Relaxed structures: bilayer MgAl2S4

The layers stand free in vacuum.

One layer alone (2 Al, 1 Mg and 4 S atoms), relaxed in r2SCAN+rVV10:
7
Lattice="3.6834 0 0 -1.8417 3.1899 0 0 0 37.8" pbc="T T F"
S 1.842 1.063 20.52
Al 0 0 21.476
S 0 0 23.632
Mg 1.842 1.063 25.011
S 0 2.127 26.39
Al 0 2.127 28.546
S 1.842 1.063 29.502
